Relaxed structures from a DFT study of As on Ga's site at the prismatic stacking fault on (11-20) in GaN (P63mc)

They can include metastable forms and reference structures, such as a clean host or a free molecule. Learned potentials proposed many of the starting structures, and made any amorphous part.

A guest at one site (AsGa119N120), relaxed in r2SCAN:
240
Lattice="10.3685 0 0 0 11.0286 0 -2.5921 0 24.0629" pbc="T T T"
Ga -0.025 0.91 0.741
N 8.39 0.92 0.738
N 0.605 4.591 0.744
Ga 7.773 4.584 0.724
Ga -0.018 6.433 0.73
N 3.219 6.416 0.74
Ga 5.167 6.429 0.72
N 8.392 6.425 0.73
N 0.62 10.103 0.74
Ga 2.572 10.085 0.742
N 5.81 10.083 0.749
Ga 7.762 10.103 0.734
N 3.203 0.895 0.758
Ga 5.149 0.872 0.792
N 5.78 4.54 0.791
Ga 2.549 4.593 0.786
N 0.611 1.829 2.333
Ga 2.56 1.821 2.344
Ga 7.753 1.827 2.335
Ga -0.029 3.666 2.334
N 8.386 3.668 2.325
N 0.621 7.342 2.328
Ga 2.574 7.339 2.332
N 5.806 7.322 2.324
Ga 7.76 7.342 2.325
Ga -0.018 9.181 2.329
N 3.215 9.173 2.334
Ga 5.168 9.162 2.335
N 8.398 9.181 2.327
N 5.799 1.814 2.356
Ga 5.145 3.638 2.389
N 3.2 3.659 2.355
Ga -0.021 0.906 3.926
N 3.211 0.905 3.929
Ga 5.164 0.893 3.944
N 8.395 0.909 3.923
N 0.614 4.585 3.923
Ga 2.565 4.587 3.941
N 5.805 4.58 3.943
Ga 7.757 4.588 3.923
Ga -0.019 6.424 3.921
N 3.212 6.421 3.923
Ga 5.165 6.416 3.924
N 8.396 6.426 3.917
N 0.621 10.098 3.92
Ga 2.574 10.096 3.925
N 5.806 10.087 3.923
Ga 7.76 10.098 3.921
N 0.622 1.827 5.513
Ga 2.574 1.83 5.52
N 5.807 1.823 5.522
Ga 7.761 1.832 5.516
Ga -0.018 3.664 5.517
N 3.214 3.667 5.522
Ga 5.168 3.66 5.533
N 8.398 3.67 5.512
N 0.624 7.341 5.51
Ga 2.577 7.346 5.514
N 5.808 7.337 5.511
Ga 7.761 7.347 5.512
Ga -0.015 9.179 5.514
N 3.216 9.183 5.515
Ga 5.169 9.173 5.519
N 8.401 9.184 5.513
Ga -0.015 0.9 7.102
N 3.219 0.918 7.105
Ga 5.169 0.897 7.108
N 8.403 0.92 7.104
N 0.626 4.582 7.102
Ga 2.576 4.601 7.104
N 5.812 4.581 7.11
Ga 7.762 4.601 7.101
Ga -0.015 6.416 7.099
N 3.219 6.434 7.101
Ga 5.17 6.414 7.101
N 8.403 6.435 7.1
N 0.627 10.095 7.101
Ga 2.577 10.114 7.1
N 5.812 10.093 7.103
Ga 7.762 10.114 7.1
N 0.641 1.829 8.682
N 5.826 1.828 8.686
Ga 2.584 1.852 8.7
Ga 7.77 1.852 8.701
Ga -0.008 3.653 8.701
N 3.234 3.675 8.682
Ga 5.177 3.652 8.706
N 8.418 3.676 8.683
N 0.641 7.345 8.679
N 5.826 7.344 8.68
Ga 2.585 7.369 8.696
Ga 7.77 7.368 8.698
Ga -0.007 9.168 8.7
N 3.234 9.191 8.682
Ga 5.178 9.166 8.702
N 8.418 9.191 8.683
Ga 0.003 0.931 10.247
Ga 5.187 0.93 10.249
N 3.246 0.972 10.246
N 8.43 0.972 10.249
N 0.653 4.539 10.246
N 5.84 4.538 10.248
Ga 2.595 4.581 10.24
Ga 7.78 4.58 10.246
Ga 0.003 6.447 10.245
Ga 5.188 6.446 10.245
N 3.246 6.49 10.242
N 8.43 6.488 10.247
N 5.838 10.049 10.25
N 0.654 10.05 10.249
Ga 2.595 10.092 10.246
Ga 7.78 10.092 10.248
Ga 2.599 0.932 12.095
Ga 7.784 0.934 12.099
N 0.657 0.975 12.092
N 5.842 0.974 12.092
N 3.251 4.539 12.075
N 8.434 4.541 12.09
Ga 0.006 4.583 12.095
Ga 5.192 4.581 12.096
Ga 2.6 6.45 12.092
Ga 7.783 6.45 12.098
N 0.658 6.491 12.09
N 5.842 6.492 12.09
Ga 0.007 10.095 12.1
N 3.25 10.054 12.089
Ga 5.191 10.095 12.1
N 8.434 10.054 12.093
N 3.244 1.837 13.65
Ga 0.003 1.859 13.644
Ga 5.188 1.86 13.644
Ga 2.594 3.66 13.622
Ga 7.78 3.66 13.644
Ga 0.004 7.374 13.644
N 3.245 7.354 13.646
Ga 5.188 7.375 13.644
Ga 2.596 9.175 13.643
Ga 7.78 9.175 13.648
N 8.428 1.836 13.658
N 0.65 3.683 13.653
N 5.838 3.683 13.652
N 8.429 7.351 13.657
N 0.652 9.198 13.66
N 5.837 9.198 13.66
N 0.644 0.932 15.239
Ga 2.596 0.911 15.239
N 5.829 0.933 15.238
Ga 7.778 0.913 15.247
Ga 0 4.615 15.239
N 3.24 4.601 15.19
Ga 5.189 4.614 15.238
N 8.421 4.594 15.234
N 0.646 6.448 15.239
Ga 2.598 6.432 15.236
N 5.831 6.449 15.237
Ga 7.78 6.428 15.247
Ga 0.003 10.126 15.247
N 3.237 10.109 15.231
Ga 5.187 10.128 15.246
N 8.421 10.107 15.24
N 8.423 1.842 16.831
Ga 0.006 1.85 16.83
N 3.242 1.851 16.81
Ga 5.196 1.857 16.827
N 0.644 3.685 16.818
Ga 2.597 3.684 16.767
N 5.839 3.691 16.818
Ga 7.788 3.683 16.83
Ga 0.014 7.363 16.834
N 3.243 7.371 16.81
Ga 5.194 7.364 16.831
N 8.427 7.356 16.831
N 0.648 9.204 16.834
Ga 2.603 9.205 16.828
N 5.832 9.203 16.831
Ga 7.785 9.194 16.833
N 3.241 4.608 18.303
N 0.651 0.936 18.426
N 5.833 0.934 18.421
Ga 7.785 0.928 18.424
Ga 2.605 0.956 18.412
N -1.921 4.605 18.417
Ga 0.029 4.609 18.419
Ga 5.188 4.607 18.417
N 0.666 6.446 18.424
N 5.837 6.446 18.425
Ga 7.79 6.439 18.426
Ga 2.627 6.451 18.414
N -1.946 10.118 18.424
Ga 0.005 10.126 18.422
Ga 5.193 10.127 18.421
N 3.241 10.159 18.402
Ga 2.633 3.729 19.933
N -1.931 1.832 20.023
Ga 0.019 1.848 20.02
N 3.24 1.867 20.023
Ga 5.199 1.859 20.011
N 0.666 3.684 20.024
N 5.894 3.666 19.975
Ga 7.821 3.676 20.002
N -1.924 7.365 20.011
Ga 0.027 7.364 20.011
Ga 5.185 7.368 20.013
N 3.239 7.471 19.958
N 0.641 9.215 20.02
N 5.835 9.213 20.015
Ga 7.785 9.197 20.014
Ga 2.594 9.261 19.992
N 3.454 4.882 21.134
Ga 5.245 4.652 21.523
Ga 2.629 6.494 21.531
N 0.637 0.928 21.627
Ga 2.585 0.941 21.605
N 5.81 0.933 21.616
Ga 7.768 0.921 21.605
N -1.925 4.596 21.618
Ga 0.029 4.597 21.614
N 0.662 6.435 21.615
N 5.89 6.488 21.608
Ga 7.817 6.453 21.606
N -1.955 10.114 21.617
Ga -0.002 10.112 21.612
N 3.229 10.141 21.622
Ga 5.185 10.118 21.606
N -1.983 1.831 23.212
Ga -0.039 1.791 23.228
Ga 5.186 1.851 23.206
As 2.575 3.684 23.188
N 5.797 3.695 23.174
Ga 7.765 3.68 23.195
Ga 0.009 7.347 23.202
N 3.231 7.345 23.195
N -1.941 7.356 23.218
Ga 5.189 7.352 23.189
N 0.636 9.189 23.208
Ga 2.59 9.189 23.198
N 5.815 9.198 23.206
Ga 7.769 9.189 23.202
N 3.193 1.817 23.284
N 0.592 3.631 23.285

A guest at one site (AsGa119N120), relaxed in r2SCAN:
240
Lattice="10.3685 0 0 0 11.0286 0 -2.5921 0 24.0629" pbc="T T T"
Ga 5.217 0.839 0.741
Ga 0.036 0.918 0.745
N 3.25 0.937 0.73
N 0.609 4.608 0.735
Ga 7.776 4.597 0.719
N 5.784 4.663 0.713
N 8.395 6.437 0.728
Ga -0.021 6.45 0.732
N 3.209 6.471 0.739
Ga 5.156 6.502 0.74
N 0.658 10.107 0.734
Ga 2.607 10.119 0.734
Ga 7.765 10.115 0.736
N 8.478 0.9 0.772
Ga 2.553 4.649 0.761
N 5.82 10.015 0.798
Ga 2.602 1.849 2.323
N 5.825 1.838 2.313
Ga 7.783 1.834 2.318
N 0.653 1.852 2.334
Ga -0.014 3.679 2.327
N 3.223 3.696 2.317
Ga 5.171 3.669 2.321
N 8.396 3.683 2.317
N 0.623 7.356 2.328
Ga 2.572 7.373 2.339
Ga 7.768 7.355 2.331
Ga -0.005 9.199 2.325
N 3.221 9.2 2.34
N 8.416 9.186 2.331
N 5.816 7.334 2.356
Ga 5.174 9.162 2.371
Ga -0.003 0.925 3.917
N 3.233 0.931 3.917
Ga 5.187 0.921 3.915
N 8.412 0.925 3.921
N 0.628 4.598 3.916
Ga 2.581 4.602 3.921
N 5.813 4.583 3.909
Ga 7.767 4.597 3.916
Ga -0.012 6.436 3.92
N 3.218 6.439 3.921
Ga 5.171 6.419 3.93
N 8.406 6.432 3.92
N 0.634 10.116 3.92
Ga 2.585 10.123 3.924
N 5.822 10.112 3.937
Ga 7.775 10.112 3.917
N 0.634 1.84 5.512
Ga 2.587 1.845 5.509
N 5.819 1.836 5.512
Ga 7.772 1.842 5.51
Ga -0.007 3.676 5.51
N 3.224 3.684 5.509
Ga 5.178 3.669 5.509
N 8.408 3.681 5.508
N 5.814 7.348 5.515
N 0.631 7.354 5.511
Ga 2.584 7.361 5.513
Ga 7.768 7.357 5.51
Ga -0.007 9.192 5.51
N 3.225 9.198 5.514
Ga 5.179 9.189 5.52
N 8.409 9.194 5.513
Ga -0.009 0.91 7.096
N 3.225 0.93 7.1
Ga 5.176 0.908 7.097
N 8.41 0.929 7.102
N 0.632 4.591 7.1
Ga 2.582 4.611 7.096
N 5.816 4.588 7.098
Ga 7.767 4.609 7.094
Ga -0.01 6.425 7.096
N 3.223 6.444 7.102
Ga 5.174 6.423 7.1
N 8.408 6.443 7.101
N 0.632 10.105 7.101
Ga 2.583 10.125 7.098
N 5.818 10.103 7.108
Ga 7.768 10.123 7.097
N 0.644 1.837 8.682
N 5.828 1.836 8.682
Ga 2.587 1.86 8.696
Ga 7.772 1.859 8.696
Ga -0.005 3.66 8.696
N 3.235 3.684 8.681
Ga 5.18 3.659 8.696
N 8.419 3.683 8.681
N 5.827 7.349 8.684
N 0.643 7.351 8.682
Ga 2.586 7.374 8.698
Ga 7.771 7.373 8.697
Ga -0.005 9.175 8.697
N 3.235 9.198 8.683
Ga 5.179 9.173 8.701
N 8.42 9.197 8.683
Ga 0.002 0.937 10.244
Ga 5.186 0.936 10.244
N 3.244 0.979 10.248
N 8.429 0.979 10.249
N 0.652 4.541 10.248
N 5.836 4.54 10.248
Ga 2.594 4.582 10.244
Ga 7.778 4.583 10.244
Ga 0.001 6.45 10.244
Ga 5.186 6.449 10.245
N 3.244 6.491 10.248
N 8.428 6.491 10.248
N 0.652 10.057 10.248
Ga 2.594 10.099 10.244
Ga 7.779 10.098 10.245
N 5.837 10.056 10.25
Ga 2.594 0.937 12.096
Ga 7.778 0.937 12.097
N 0.652 0.979 12.092
N 5.837 0.979 12.092
N 3.244 4.541 12.093
N 8.428 4.541 12.092
Ga 0.002 4.583 12.096
Ga 5.186 4.582 12.097
Ga 2.593 6.449 12.095
Ga 7.778 6.45 12.096
N 0.652 6.492 12.092
N 5.836 6.491 12.093
Ga 0.002 10.099 12.096
N 3.245 10.056 12.09
Ga 5.186 10.098 12.097
N 8.429 10.057 12.093
Ga -0.005 1.86 13.644
Ga 5.18 1.859 13.644
Ga 2.587 3.659 13.645
Ga 7.771 3.66 13.645
Ga -0.006 7.374 13.642
Ga 5.179 7.373 13.644
Ga 2.587 9.174 13.64
Ga 7.771 9.175 13.644
N 3.236 1.836 13.659
N 8.42 1.837 13.659
N 0.643 3.684 13.66
N 5.827 3.683 13.66
N 3.235 7.349 13.656
N 8.419 7.351 13.658
N 0.643 9.198 13.657
N 5.828 9.197 13.658
N 0.633 0.931 15.24
Ga 2.584 0.908 15.244
N 5.818 0.929 15.239
Ga 7.768 0.91 15.245
Ga -0.01 4.611 15.244
N 3.224 4.589 15.243
Ga 5.175 4.609 15.246
N 8.408 4.591 15.241
N 0.631 6.445 15.238
Ga 2.582 6.423 15.241
N 5.816 6.443 15.239
Ga 7.766 6.425 15.245
Ga -0.009 10.125 15.242
N 3.226 10.103 15.232
Ga 5.176 10.123 15.244
N 8.409 10.105 15.239
Ga -0.005 1.845 16.831
N 3.227 1.836 16.828
Ga 5.18 1.842 16.831
N 8.411 1.84 16.828
N 0.632 3.684 16.831
Ga 2.586 3.67 16.831
N 5.816 3.681 16.832
Ga 7.769 3.676 16.831
N 3.222 7.348 16.825
Ga -0.008 7.361 16.827
Ga 5.176 7.357 16.83
N 8.407 7.354 16.83
N 0.633 9.199 16.827
Ga 2.587 9.19 16.821
N 5.817 9.195 16.828
Ga 7.77 9.192 16.831
N 0.641 0.931 18.424
Ga 2.595 0.921 18.426
N 5.82 0.925 18.419
Ga 7.774 0.925 18.423
N -1.964 4.598 18.424
Ga -0.011 4.602 18.42
N 3.221 4.584 18.431
Ga 5.175 4.597 18.425
N 0.626 6.439 18.42
Ga 2.579 6.42 18.411
N 5.814 6.433 18.42
Ga 7.765 6.436 18.421
N -1.958 10.116 18.42
Ga -0.007 10.123 18.417
N 3.23 10.112 18.404
Ga 5.183 10.112 18.424
Ga 0.01 1.849 20.017
N 3.233 1.838 20.028
Ga 5.191 1.834 20.022
N -1.939 1.852 20.006
N 0.631 3.696 20.024
Ga 2.579 3.669 20.02
N 5.804 3.683 20.023
Ga 7.763 3.679 20.014
N 3.225 7.335 19.984
N -1.969 7.356 20.012
Ga -0.02 7.373 20.001
Ga 5.176 7.356 20.009
N 0.629 9.201 20
Ga 2.582 9.163 19.97
N 5.824 9.187 20.01
Ga 7.772 9.199 20.015
N 3.228 10.016 21.542
Ga 2.625 0.84 21.601
N 0.658 0.937 21.61
N 5.886 0.9 21.568
Ga 7.813 0.918 21.595
N -1.983 4.608 21.605
Ga -0.039 4.649 21.58
Ga 5.184 4.597 21.621
N 3.193 4.665 21.626
N 5.803 6.437 21.612
N 0.617 6.471 21.602
Ga 2.564 6.503 21.6
Ga 7.756 6.45 21.608
N -1.934 10.107 21.606
Ga 0.015 10.119 21.606
Ga 5.173 10.115 21.604
N 3.456 1.277 23.202
Ga 5.243 1.746 23.202
N -1.93 1.85 23.202
Ga 0.023 1.854 23.202
N 5.798 3.648 23.201
As 2.571 3.658 23.2
Ga 7.766 3.676 23.202
N 0.589 3.78 23.202
N -1.968 7.363 23.202
Ga -0.017 7.383 23.202
N 3.22 7.365 23.202
Ga 5.172 7.368 23.202
N 0.65 9.209 23.202
Ga 2.611 9.215 23.202
N 5.821 9.2 23.202
Ga 7.773 9.208 23.202

A guest at one site (AsGa119N120), relaxed in r2SCAN:
240
Lattice="10.3685 0 0 0 11.0286 0 -2.5921 0 24.0629" pbc="T T T"
Ga -0.01 0.918 0.736
N 3.227 0.926 0.713
Ga 5.175 0.938 0.735
N 8.401 0.931 0.725
N 0.665 4.593 0.723
Ga 2.619 4.594 0.727
N 3.252 6.432 0.726
Ga 0.039 6.45 0.735
N 8.48 6.485 0.733
N 0.635 10.111 0.723
Ga 2.588 10.109 0.728
N 5.819 10.138 0.719
Ga 7.775 10.115 0.735
Ga 7.835 4.649 0.818
Ga 5.219 6.491 0.81
N 6.044 4.879 1.206
N 0.659 1.83 2.317
Ga 2.609 1.845 2.32
N 5.83 1.864 2.317
Ga 7.789 1.857 2.33
Ga 0.042 3.673 2.339
N 3.257 3.682 2.317
N 0.667 7.362 2.329
Ga 2.617 7.361 2.33
Ga 7.775 7.365 2.328
Ga 0.006 9.195 2.327
N 3.231 9.212 2.321
N 8.425 9.211 2.326
Ga 5.184 9.258 2.349
Ga 5.224 3.727 2.407
N 8.484 3.663 2.366
N 5.829 7.468 2.383
Ga 0.006 0.925 3.916
N 3.241 0.933 3.914
N 8.423 0.931 3.92
Ga 5.195 0.954 3.928
N 0.669 4.603 3.924
Ga 2.619 4.606 3.921
Ga 7.778 4.604 3.924
Ga 0.012 6.436 3.915
N 3.256 6.443 3.916
Ga 5.217 6.449 3.927
N 8.427 6.443 3.917
N 0.644 10.116 3.917
Ga 2.596 10.124 3.918
Ga 7.783 10.125 3.92
N 5.832 10.156 3.939
N 5.832 4.605 4.038
N 0.645 1.839 5.509
Ga 2.597 1.848 5.51
N 5.832 1.848 5.53
Ga 7.786 1.854 5.514
Ga 0.01 3.681 5.51
N 3.234 3.682 5.522
N 8.43 3.688 5.523
N 0.649 7.354 5.51
Ga 2.605 7.36 5.506
N 5.833 7.369 5.531
Ga 7.785 7.361 5.51
Ga 0.006 9.191 5.507
N 3.238 9.201 5.507
Ga 5.193 9.202 5.512
N 8.422 9.201 5.51
Ga 5.187 3.681 5.574
Ga 0 0.91 7.093
N 3.234 0.929 7.101
Ga 5.186 0.909 7.102
N 8.419 0.93 7.103
N 0.642 4.592 7.106
Ga 2.59 4.612 7.101
Ga 7.779 4.611 7.104
Ga 0.002 6.425 7.093
N 3.236 6.445 7.101
Ga 5.189 6.429 7.105
N 8.421 6.446 7.104
N 0.642 10.104 7.1
Ga 2.593 10.123 7.093
N 5.827 10.107 7.11
Ga 7.777 10.125 7.095
N 5.83 4.598 7.151
N 0.65 1.833 8.682
N 5.834 1.834 8.691
Ga 2.593 1.856 8.695
Ga 7.778 1.857 8.698
Ga 0.001 3.657 8.696
N 3.241 3.68 8.687
Ga 5.185 3.657 8.719
N 8.428 3.68 8.69
N 0.651 7.349 8.683
Ga 2.595 7.372 8.695
N 5.835 7.351 8.695
Ga 7.778 7.372 8.698
Ga 0.002 9.172 8.692
N 3.242 9.195 8.68
Ga 5.186 9.172 8.698
N 8.427 9.196 8.682
Ga 0.005 0.931 10.24
Ga 5.19 0.929 10.246
N 3.248 0.971 10.248
N 0.655 4.539 10.249
Ga 2.596 4.58 10.243
Ga 7.782 4.578 10.247
Ga 0.005 6.447 10.242
Ga 5.19 6.446 10.25
N 3.248 6.489 10.25
N 0.656 10.051 10.247
Ga 2.597 10.092 10.24
Ga 7.781 10.092 10.242
N 8.432 0.972 10.25
N 5.842 4.536 10.267
N 8.432 6.489 10.252
N 5.84 10.051 10.252
Ga 2.593 0.927 12.091
Ga 7.777 0.928 12.094
N 0.652 0.969 12.09
N 5.836 0.969 12.096
N 3.244 4.536 12.092
N 8.429 4.536 12.096
Ga 0.001 4.577 12.092
Ga 5.185 4.579 12.103
Ga 2.593 6.444 12.094
Ga 7.777 6.444 12.097
N 0.652 6.485 12.093
N 5.836 6.487 12.1
N 3.244 10.047 12.091
N 8.428 10.047 12.093
Ga 0.001 10.089 12.091
Ga 5.186 10.089 12.096
Ga -0.01 1.849 13.638
Ga 5.175 1.85 13.642
Ga 2.582 3.649 13.635
Ga 7.767 3.65 13.64
Ga -0.009 7.365 13.641
Ga 5.175 7.366 13.646
Ga 2.583 9.164 13.638
Ga 7.768 9.165 13.641
N 3.231 1.826 13.655
N 8.415 1.827 13.659
N 0.639 3.672 13.653
N 5.824 3.673 13.663
N 3.231 7.341 13.66
N 8.416 7.342 13.662
N 0.639 9.188 13.656
N 5.824 9.189 13.66
N 0.624 0.915 15.233
Ga 2.574 0.894 15.232
N 5.809 0.917 15.239
Ga 7.759 0.897 15.239
Ga -0.019 4.598 15.234
N 3.218 4.578 15.23
Ga 5.168 4.598 15.243
N 8.4 4.579 15.239
N 0.625 6.431 15.237
Ga 2.575 6.411 15.24
N 5.809 6.432 15.243
Ga 7.759 6.413 15.242
Ga -0.017 10.111 15.239
N 3.217 10.09 15.237
Ga 5.168 10.112 15.243
N 8.401 10.093 15.24
Ga -0.02 1.827 16.82
N 3.213 1.82 16.818
Ga 5.166 1.829 16.826
N 8.396 1.824 16.827
N 0.62 3.664 16.816
Ga 2.573 3.657 16.808
N 5.804 3.667 16.831
Ga 7.756 3.661 16.824
Ga -0.018 7.343 16.825
N 3.214 7.334 16.83
Ga 5.167 7.344 16.831
N 8.398 7.338 16.83
N 0.622 9.18 16.824
Ga 2.575 9.17 16.822
N 5.806 9.181 16.829
Ga 7.759 9.176 16.827
N 0.617 0.902 18.411
Ga 2.569 0.89 18.397
N 5.801 0.906 18.419
Ga 7.754 0.903 18.415
N -1.98 4.582 18.418
Ga -0.029 4.584 18.398
N 3.21 4.577 18.398
Ga 5.163 4.586 18.419
N 0.617 6.418 18.417
Ga 2.57 6.413 18.417
N 5.802 6.423 18.425
Ga 7.755 6.422 18.42
N -1.973 10.096 18.421
Ga -0.021 10.093 18.415
N 3.212 10.084 18.417
Ga 5.165 10.095 18.42
N -1.983 1.826 20.008
Ga -0.034 1.818 19.996
N 3.205 1.811 19.985
Ga 5.159 1.824 20.006
Ga 2.551 3.635 19.952
N 0.606 3.656 19.984
N 5.791 3.665 20.017
Ga 7.745 3.663 20.006
N -1.974 7.339 20.013
Ga -0.02 7.336 20.008
N 3.212 7.319 20.017
Ga 5.166 7.339 20.017
N 0.621 9.17 20.006
Ga 2.574 9.159 20.006
N 5.803 9.178 20.014
Ga 7.756 9.178 20.012
Ga 2.554 0.869 21.549
N 0.609 0.892 21.582
N 5.795 0.917 21.603
Ga 7.749 0.907 21.6
N 3.186 4.537 21.552
N -1.99 4.588 21.597
Ga -0.046 4.59 21.554
Ga 5.178 4.581 21.618
N 0.625 6.414 21.601
Ga 2.572 6.426 21.621
N 5.797 6.422 21.611
Ga 7.756 6.431 21.61
N -1.974 10.1 21.601
Ga -0.022 10.082 21.598
N 3.216 10.079 21.592
Ga 5.168 10.1 21.607
N 3.192 1.813 23.119
N 0.589 3.628 23.117
N -1.985 1.828 23.191
Ga -0.041 1.788 23.175
Ga 5.184 1.848 23.198
As 2.573 3.679 23.216
N 5.795 3.692 23.23
Ga 7.763 3.677 23.209
Ga 0.007 7.344 23.201
N 3.228 7.342 23.209
Ga 5.187 7.35 23.215
N -1.943 7.353 23.186
N 0.634 9.186 23.195
Ga 2.588 9.186 23.205
N 5.813 9.195 23.198
Ga 7.767 9.186 23.202
